Relaxed point defects in LiScTe2 (P3m1)

Each is one defect in a periodic cell, named by the atoms that it adds and removes. Nearby atoms may have rearranged, and its site needn't be the most stable one. Unless it was free, the lattice is the bulk crystal's, which may come from another functional.

One interstitial H atom (HLi3Sc3Te6, net moment 1 μB), relaxed in r2SCAN with the lattice free:
13
Lattice="-0.0008 -7.3077 0.0755 6.3604 -3.6532 0.0437 0.007 -0.0767 7.442" pbc="T T T"
H 0.034 -6.699 1.786
Te 4.228 -5.029 2.029
Te 0.014 -4.81 1.951
Te 2.161 -1.375 1.988
Sc 0.012 -0.092 3.528
Sc 2.185 -3.761 3.634
Sc 4.199 -7.418 3.674
Te 0.01 -2.528 5.3
Te 2.119 -6.183 5.387
Te 4.261 -2.53 5.353
Li 0.008 -4.909 6.629
Li 4.259 -4.976 6.731
Li 2.118 -1.321 6.691
